Relaxed crystal structures

ScAlO3 (R3c), relaxed in HSEsol:
{"group": "R3c", "cell": {"a": 5.031, "c": 13.075}, "sites": [["Sc", "6a", 0, 0, 0.287], ["Al", "6a", 0, 0, 0.0029], ["O", "18b", 0.062, 0.3479, 0.0734]]}

ScBO3 (R-3c), relaxed in HSEsol:
{"group": "R-3c", "cell": {"a": 4.727, "c": 15.184}, "sites": [["Sc", "6b", 0, 0, 0], ["B", "6a", 0, 0, 0.25], ["O", "18e", 0.2901, 0, 0.25]]}
